Relaxed structures: amorphous Zn69Sn31 oxide

A learned potential made each cell by melting and quenching, and DFT then relaxed it at 0 K.

A cell of the glass, with its volume free (O55Sn13Zn29), relaxed in r2SCAN+rVV10:
97
Lattice="10.7531 0 0 0 10.7531 0 0 0 10.7531" pbc="T T T"
Zn 5.358 2.043 0.104
O 5.576 8.378 0.078
Zn 3.481 4.107 0.298
O 2.562 10.228 0.311
Sn 0.505 2.697 0.374
O 6.285 0.308 0.535
O 10.327 6.3 0.56
Zn 9.871 10.343 0.637
O 7.469 5.893 0.654
O 9.432 3.32 0.969
O 1.648 4.351 1.131
O 3.691 2.313 1.165
Sn 2.06 8.462 1.329
Zn 9.395 7.751 1.434
Zn 5.309 8.959 1.825
Zn 2.694 0.775 1.927
O 0.896 1.496 1.913
O 6.273 2.594 1.949
O 0.242 9.099 1.876
O 4.499 4.816 2.06
Zn 0.284 5.444 2.129
O 8.968 0.068 2.201
Zn 6.33 5.598 2.249
Sn 7.189 0.855 2.336
O 1.545 6.934 2.641
O 3.5 8.971 2.617
Zn 8.703 3.443 2.699
Zn 2.802 5.424 2.819
Sn 4.484 2.887 2.964
O 5.84 7.351 3.001
O 6.29 10.032 3.208
Zn 10.238 1.015 3.257
O 8.743 7.61 3.276
O 3.905 0.997 3.493
O 10.333 4.537 3.642
O 7.584 4.787 3.561
O 8.106 1.941 3.843
Zn 0.299 8.365 3.754
O 2.773 3.671 3.942
Zn 4.072 7.647 3.962
Sn 7.019 8.372 4.299
Sn 9.003 5.861 4.512
Zn 4.789 10.477 4.539
O 0.34 1.693 4.726
Zn 0.912 3.455 4.69
O 3.148 6.191 4.677
O 5.309 3.456 4.771
Zn 7.233 3.187 5.149
O 10.569 6.991 5.156
O 5.138 8.652 5.299
O 0.527 9.586 5.288
O 8.079 9.68 5.375
Sn 3.755 4.471 5.601
O 7.552 6.924 5.614
Zn 1.502 6.483 5.909
O 5.577 0.532 6.187
O 8.712 4.702 6.203
Zn 9.693 8.7 6.154
Zn 0.051 0.798 6.315
O 1.688 4.555 6.31
O 7.715 2.181 6.825
O 4.837 5.636 6.846
Zn 1.687 9.307 6.77
Sn 7.621 0.218 6.851
O 2.562 7.625 7.031
Zn 4.645 7.653 6.973
O 3.584 3.026 7.204
O 2.307 0.368 7.435
Sn 4.148 1.123 7.378
O 0.107 2.436 7.435
O 9.565 10.509 7.375
Sn 8.015 6.173 7.486
Zn 9.141 3.254 7.63
O 9.429 7.528 7.741
Sn 1.569 3.553 8.147
O 4.305 9.122 8.34
Zn 4.492 4.697 8.423
O 7.209 9.907 8.464
O 6.55 6.726 8.709
O 8.259 4.593 8.827
O 0.951 9.219 8.782
Zn 2.734 8.064 8.94
Zn 9.581 9.134 8.862
O 4.824 1.001 9.199
O 2.705 4.905 9.16
Sn 1.578 0.237 9.446
O 0.174 4.137 9.577
Sn 5.63 9.946 9.636
O 2.07 2.186 9.668
Zn 6.615 5.001 9.929
O 5.176 3.826 9.966
O 10.571 0.875 10.179
Zn 1.24 5.744 10.321
Zn 7.293 7.593 10.366
Zn 9.171 4.908 10.57
O 2.459 7.241 10.602
O 8.82 8.802 10.63

A cell of the glass, with its volume free (O55Sn13Zn29), relaxed in r2SCAN+rVV10:
97
Lattice="10.6881 0 0 0 10.6881 0 0 0 10.6881" pbc="T T T"
Zn 6.392 9.765 0.141
O 10.453 0.519 0.168
O 4.387 9.074 0.208
Zn 0.126 9.343 0.337
Sn 3.397 7.208 0.37
O 6.874 0.988 0.649
Zn 2.658 3.956 0.721
Zn 8.728 1.118 0.772
Zn 5.575 2.423 0.78
O 2.028 5.84 0.848
O 9.264 3.1 1.023
Zn 6.344 5.893 1.132
O 1.949 8.647 1.126
O 9.91 7.845 1.356
Sn 3.166 10.297 1.429
Zn 0.363 1.993 1.526
O 6.248 3.936 1.768
O 4.434 1.111 1.895
O 4.727 6.859 1.886
Zn 0.858 7.045 1.94
O 6.848 9.215 1.995
Zn 8.155 3.987 2.34
O 1.716 0.587 2.361
Zn 6.087 0.232 2.494
O 7.877 5.932 2.532
Zn 8.679 8.919 2.466
O 3.115 3.763 2.605
O 9.314 0.151 2.651
Zn 4.984 4.05 3.148
O 3.948 9.48 3.298
Zn 2.579 2.096 3.355
O 0.546 2.594 3.357
Zn 0.306 0.144 3.649
O 1.583 6.819 3.696
Sn 4.67 7.572 3.722
Zn 2.508 5.139 3.869
Zn 8.611 1.354 3.97
O 8.605 3.256 4.165
O 6.771 0.792 4.269
O 4.391 5.657 4.256
O 9.314 8.157 4.285
Sn 8.107 6.531 4.395
O 6.499 7.844 4.489
Sn 10.479 3.668 4.823
O 4.917 3.222 4.924
O 9.992 5.69 4.859
O 1.228 9.552 4.884
Zn 6.899 9.612 4.992
O 2.804 1.239 5.124
Sn 0.424 7.46 5.21
Sn 3.257 9.92 5.247
O 1.763 3.982 5.32
O 10.088 0.937 5.433
O 3.658 7.969 5.43
O 7.161 5.257 5.544
Sn 5.676 1.686 5.846
Zn 5.302 4.957 5.819
O 5.104 10.437 5.951
Zn 8.128 3.978 6.445
Sn 2.607 2.71 6.624
O 7.718 10.034 6.691
Sn 0.566 10.523 6.729
O 9.982 3.638 6.794
O 1.439 6.557 6.812
O 10.447 8.596 6.796
O 7.249 2.312 6.896
Zn 8.716 1.136 6.964
Zn 3.432 6.987 7.123
O 2.476 9.83 7.219
O 4.39 2.263 7.371
O 7.865 7.166 7.44
O 4.986 5.67 7.534
O 1.302 1.544 7.61
Zn 0.614 4.797 7.698
Zn 6.087 9.868 7.71
O 2.41 4.128 8.047
O 4.882 8.283 7.982
Sn 8.809 8.868 8.017
O 9.805 0.071 8.161
Zn 0.778 7.257 8.583
Sn 6.299 6.932 8.718
Zn 4.064 4.648 8.946
O 5.101 0.133 9.019
Sn 3.533 9.526 8.963
O 2.563 7.738 9.197
Zn 4.1 1.708 9.269
O 10.447 5.584 9.334
O 7.182 8.901 9.307
Zn 0.959 1.353 9.532
O 10.109 8.312 9.466
O 2.618 0.299 10.099
O 4.805 6.159 10.058
O 7.433 6.15 10.221
O 4.208 3.261 10.322
Zn 10.314 4.132 10.491
Zn 9.176 6.844 10.471
O 1.171 2.953 10.682

A cell of the glass, with its volume free (O55Sn13Zn29), relaxed in r2SCAN+rVV10:
97
Lattice="10.6095 0 0 0 10.6095 0 0 0 10.6095" pbc="T T T"
O 1.103 3.126 0.311
Zn 6.123 7.967 0.301
Zn 2.018 7.084 0.385
O 7.806 8.881 0.512
O 9.291 0.756 0.59
Zn 2.603 4.241 0.613
Zn 7.263 0.073 0.893
O 7.118 3.235 0.881
O 0.308 8.958 0.926
Zn 10.245 4.483 0.977
O 5.348 0.716 1.188
O 4.249 3.365 1.157
Sn 9.313 7.615 1.155
O 0.345 6.286 1.317
O 2.694 0.11 1.35
O 8.227 5.804 1.446
O 2.976 8.067 1.78
Zn 0.896 1.992 1.939
O 5.989 7.439 2.232
O 9.864 3.079 2.265
O 2.743 5.324 2.36
Zn 7.929 2.657 2.547
Zn 9.335 10.561 2.45
Sn 1.603 9.297 2.56
Sn 4.106 0.77 2.806
Zn 4.167 6.968 2.816
O 7.664 0.772 2.917
Zn 6.918 5.679 2.854
O 8.925 8.558 2.929
O 0.484 0.336 3.031
O 2.547 2.228 3.033
Sn 3.812 3.812 3.198
Zn 1.217 6.224 3.248
Zn 6.934 8.798 3.229
O 5.216 5.22 3.658
O 5.383 10.038 3.849
O 5.035 2.251 3.88
O 7.892 4.219 3.913
O 0.864 8.03 3.905
Zn 9.949 3.786 3.999
O 2.831 10.238 4.07
O 0.407 5.202 4.628
Zn 6.939 0.593 4.792
O 4.079 7.474 4.77
Zn 9.853 8.784 4.759
Zn 1.213 0.857 4.878
O 3.117 4.456 5.044
O 7.673 9.239 5.056
O 0.143 2.495 5.233
Sn 4.183 9.404 5.427
Sn 4.594 5.708 5.649
Zn 4.508 2.192 5.83
Zn 1.682 3.496 5.842
Sn 7.258 4.007 5.803
O 7.693 2.013 5.893
O 6.63 6.168 5.905
O 10.537 10.23 5.96
O 2.674 1.649 6.149
Zn 10.126 5.686 6.169
O 5.373 3.87 6.337
O 5.319 0.452 6.407
Sn 7.207 8.006 6.528
O 9.142 7.431 6.604
Zn 9.493 2.461 6.651
O 8.877 4.379 6.871
O 2.921 9.317 6.948
O 5.351 8.54 7.033
Zn 1.264 10.004 7.416
Zn 9.199 10.547 7.386
O 3.887 6.075 7.505
O 0.786 6.367 7.558
O 1.67 3.505 7.893
O 7.636 9.533 7.867
Zn 2.699 1.822 8.074
Zn 3.63 7.907 8.101
O 9.715 1.591 8.349
Zn 2.177 5.302 8.256
Sn 5.88 10.464 8.266
Sn 10.073 7.489 8.404
O 10.371 9.377 8.589
O 1.677 0.482 9.182
O 4.247 1.197 9.174
Zn 0.322 2.945 9.162
Zn 4.768 5.393 9.164
O 5.958 3.87 9.267
O 6.864 1.076 9.595
O 2.424 8.382 9.553
O 5.027 9.248 9.69
O 6.276 6.427 9.78
Zn 8.569 2.049 9.948
O 9.219 3.937 9.889
O 9.082 6.733 9.856
O 2.977 5.637 9.985
Sn 3.227 10.137 10.139
Zn 0.026 10.439 10.216
Sn 7.54 4.959 10.288
Sn 5.488 2.364 10.553

A cell of the glass, with its volume free (O55Sn13Zn29), relaxed in r2SCAN+rVV10:
97
Lattice="10.5662 0 0 0 10.5662 0 0 0 10.5662" pbc="T T T"
O 4.435 0.818 0.104
O 6.384 2.979 0.174
Zn 9.534 3.682 0.468
O 3.352 4.149 0.548
O 8.587 5.359 0.461
O 7.668 8.089 0.486
Zn 3.424 9.45 0.727
Zn 0.458 0.47 0.829
O 5.639 6.022 0.841
O 0.684 4.566 0.962
O 5.122 8.759 1.022
Zn 9.203 9.093 1.107
O 2.654 6.768 1.161
Zn 7.034 4.526 1.266
Sn 5.085 2.198 1.409
O 10.275 7.481 1.35
Sn 1.917 3.085 1.59
O 1.826 9.806 1.739
O 9.38 0.19 1.971
Sn 4.007 5.488 2.018
O 8.448 3.285 2.082
Sn 6.387 7.61 2.106
Zn 9.427 5.962 2.169
Zn 1.35 7.945 2.214
Zn 8.039 1.462 2.472
O 3.383 1.925 2.482
O 6.153 1.138 2.716
O 0.667 2.03 2.654
O 5.305 3.943 2.663
O 7.547 6.186 3.09
O 2.601 4.497 3.228
Zn 2.526 0.234 3.266
O 6.83 9.163 3.326
Zn 9.916 3.278 3.407
O 4.885 6.693 3.393
Zn 10.186 0.284 3.786
O 10.241 5.124 3.753
O 3.963 9.654 3.974
Zn 3.752 3.171 4.148
O 1.773 7.557 4.128
Zn 6.237 4.958 4.228
Sn 5.654 0.017 4.343
O 9.052 1.785 4.357
O 9.669 9.007 4.393
Zn 1.436 5.603 4.469
Zn 3.707 7.832 4.56
Zn 7.885 8.668 4.841
O 1.276 10.525 4.777
Zn 8.811 5.842 4.859
O 3.928 1.541 5.235
O 7.691 4.31 5.467
O 6.547 1.474 5.56
O 4.823 4.184 5.561
Sn 0.665 8.655 5.572
O 7.602 7.053 5.902
O 6.263 9.404 5.93
O 10.393 6.743 5.997
Sn 8.332 2.44 6.075
Zn 2.576 0.401 6.193
O 1.983 5.149 6.337
O 4.082 7.083 6.311
Sn 5.124 2.409 6.728
O 9.997 3.672 6.831
Zn 5.928 7.457 6.76
O 2.152 9.061 6.874
Sn 3.851 5.202 7.161
Zn 8.872 7.575 7.234
O 9.4 1.195 7.252
O 10.036 9.02 7.375
Zn 7.426 4.874 7.494
Sn 0.286 5.45 7.475
O 4.479 0.7 7.72
O 6.989 2.899 7.673
Zn 6.041 10.116 7.68
O 1.725 1.327 7.755
O 5.763 5.681 7.908
O 3.904 3.33 8.017
Zn 3.511 8.261 8.037
O 8.915 5.91 8.24
Sn 0.156 2.412 8.285
Zn 9.086 10.344 8.543
O 5.465 8.359 8.6
Zn 0.944 8.91 8.844
O 1.084 4.197 8.859
O 3.347 6.272 8.916
O 7.236 0.089 9.111
O 0.658 6.848 9.131
Sn 3.114 1.086 9.199
Zn 7.41 2.045 9.431
O 2.734 9.607 9.433
Zn 5.316 6.562 9.597
O 9.372 2.321 9.743
O 10.229 9.831 10.015
Zn 9.309 6.829 10.094
Sn 1.91 5.589 10.215
Zn 6.336 9.358 10.238
O 1.649 1.828 10.473

A cell of the glass, with its volume free (O55Sn13Zn29), relaxed in r2SCAN+rVV10:
97
Lattice="10.6511 0 0 0 10.6511 0 0 0 10.6511" pbc="T T T"
O 0.926 3.938 0.024
O 7.326 7.642 0.041
O 1.409 1.013 0.132
Zn 5.544 1.445 0.07
O 6.331 3.307 0.229
Sn 6.798 5.759 0.513
O 10.21 7.13 0.657
Zn 8.236 3.115 0.767
O 8.826 1.334 0.975
O 4.469 9.261 1.017
Zn 4.608 3.69 1.197
O 2.319 6.645 1.355
Sn 1.059 8.205 1.407
Zn 0.026 1.046 1.457
O 5.32 5.439 1.835
Zn 9.708 5.644 1.781
O 5.712 1.056 1.97
Zn 1.424 3.715 2.04
O 10.553 9.806 1.969
O 7.891 6.004 2.219
O 3.201 3.151 2.344
Zn 3.92 6.654 2.393
Zn 7.536 1.056 2.52
O 8.025 3.176 2.779
Sn 4.834 10.078 2.814
O 0.465 2.173 2.964
O 0.217 4.832 3.004
O 3.086 0.015 3.475
O 0.919 7.957 3.481
O 4.14 8.198 3.621
Sn 7.093 4.893 3.655
O 8.917 0.709 3.889
Sn 10.064 9.649 3.895
O 6.542 9.979 3.871
Zn 1.898 1.427 4.133
Sn 9.533 2.902 4.143
Zn 3.844 3.753 4.075
O 3.191 5.659 4.128
Zn 1.185 6.06 4.161
O 6.223 6.518 4.385
Zn 2.402 9.051 4.447
O 5.726 3.714 4.481
Zn 7.025 8.254 4.651
O 8.803 4.771 4.776
O 0.922 10.387 4.939
O 8.937 8.435 4.956
Zn 7.237 0.6 5.282
Sn 4.379 6.874 5.259
O 2.977 2.549 5.368
O 0.096 2.386 5.65
O 7.997 2.433 5.758
O 0.717 5.642 6.059
O 2.762 7.896 6.101
O 5.71 8.192 6.198
Zn 6.501 3.729 6.254
O 5.531 0.567 6.512
Zn 1.213 3.715 6.61
Zn 9.278 5.243 6.643
O 4.765 5.707 6.836
Zn 1.178 10.504 6.838
O 8.404 0.078 6.886
Zn 9.123 8.946 6.882
Sn 3.925 1.777 6.986
Sn 9.392 1.924 7.242
Zn 4.47 9.372 7.228
O 3.036 0.01 7.255
O 7.433 5.127 7.332
Sn 1.327 7.048 7.4
O 0.366 8.788 7.423
O 5.267 3.112 7.702
O 10.105 3.776 7.75
Sn 6.219 6.83 7.795
O 2.496 3.018 7.923
Zn 6.752 0.577 7.984
O 7.975 7.836 7.985
O 0.303 1.007 8.136
Zn 4.024 4.702 8.357
O 2.446 5.983 8.587
O 10.274 6.43 8.579
O 5.011 8.219 8.7
O 7.995 2.08 8.751
Zn 6.832 3.734 8.901
Zn 10.212 4.633 9.448
O 5.87 5.558 9.4
Zn 0.57 10.274 9.468
Sn 9.096 7.675 9.679
O 6.486 0.004 9.793
O 3.86 1.244 9.758
O 9.47 9.586 9.776
Sn 2.273 2.555 9.87
Zn 8.354 0.428 10.038
O 3.554 4.088 10.233
Zn 5.814 8.892 10.292
Zn 2.265 5.614 10.438
O 1.758 8.987 10.353
O 8.624 4.844 10.608
Zn 3.173 10.275 10.584

A cell of the glass, with its volume free (O55Sn13Zn29), relaxed in r2SCAN+rVV10:
97
Lattice="10.5257 0 0 0 10.5257 0 0 0 10.5257" pbc="T T T"
O 7.359 4.008 0.054
O 7.432 7.689 0.107
O 3.344 10.253 0.059
O 9.934 6.035 0.253
Zn 1.218 6.762 0.302
Sn 2.958 3.737 0.553
O 6.394 10.234 0.561
O 9.811 2.911 0.885
Zn 4.912 0.817 0.991
Zn 9.864 9.086 1.006
O 4.865 7.71 1.27
O 2.207 5.42 1.422
Zn 2.105 0.365 1.494
O 0.14 0.285 1.592
O 2.114 2.343 1.717
Zn 8.214 3.592 1.726
O 4.626 4.227 1.727
Sn 6.648 8.611 1.691
O 0.81 7.927 1.862
Zn 4.248 6.118 2
Zn 9.821 6.752 2.339
O 8.576 8.731 2.439
Zn 0.263 2.312 2.488
O 8.437 5.512 2.507
O 2.983 9.658 2.735
O 4.805 1.376 2.851
O 7.101 3.369 3.289
Zn 1.758 5.02 3.27
Sn 5.044 3.359 3.482
Zn 9.403 10.224 3.482
O 3.283 6.713 3.649
Sn 1.873 8.164 3.579
O 5.938 9.151 3.586
O 9.203 1.597 3.697
O 0.73 3.538 4.025
O 5.676 5.409 4.092
Sn 4.233 10.392 4.131
O 0.576 6.54 4.16
Sn 7.651 5.267 4.284
O 3.401 4.205 4.406
O 0.439 9.355 4.411
Zn 7.468 1.873 4.563
O 2.684 1.012 4.947
O 7.964 7.096 5.087
O 5.563 2.393 5.157
Zn 9.883 2.725 5.191
Zn 2.271 2.824 5.16
Sn 4.164 6.03 5.345
O 2.911 8.907 5.293
O 8.54 9.697 5.289
Zn 9.779 7.911 5.517
Sn 6.787 8.749 5.473
O 8.77 4.296 5.601
Zn 0.737 5.344 5.776
O 5.334 10.289 5.865
Sn 1.464 10.293 5.961
O 5.307 7.542 6.111
O 0.049 1.292 6.406
O 7.645 1.44 6.464
O 1.506 3.772 6.702
O 2.533 6.187 6.703
O 10.234 6.559 6.949
Sn 5.68 1.776 7.03
O 4.848 5.027 6.958
Zn 4.195 8.99 7.109
O 0.095 9.276 7.119
Sn 8.944 0.079 7.183
Zn 8.826 5.163 7.375
O 3.666 2.437 7.545
O 7.54 9.14 7.631
O 2.634 10.087 7.662
Zn 1.24 7.214 7.845
Sn 3.115 4.435 7.889
Zn 0.566 2.549 8.002
Zn 5.766 6.49 8.01
O 6.402 3.167 8.21
O 5.206 0.429 8.445
O 9.627 3.75 8.433
O 7.63 6.214 8.411
O 4.974 8.132 8.71
Zn 8.568 7.872 8.9
Sn 3.313 1.006 8.989
O 8.868 0.992 8.989
Zn 8.06 2.767 9.023
Zn 1.049 9.602 9.011
O 1.25 1.126 9.248
Zn 6.333 9.522 9.23
O 1.725 3.893 9.425
O 2.045 7.799 9.451
O 4.064 4.957 9.634
O 9.924 8.929 9.687
Zn 5.609 3.803 9.845
Zn 10.401 4.298 10.152
O 4.243 2.286 10.35
Zn 3.824 8.31 10.253
Zn 10.094 1.178 10.463
Zn 7.916 5.844 10.468
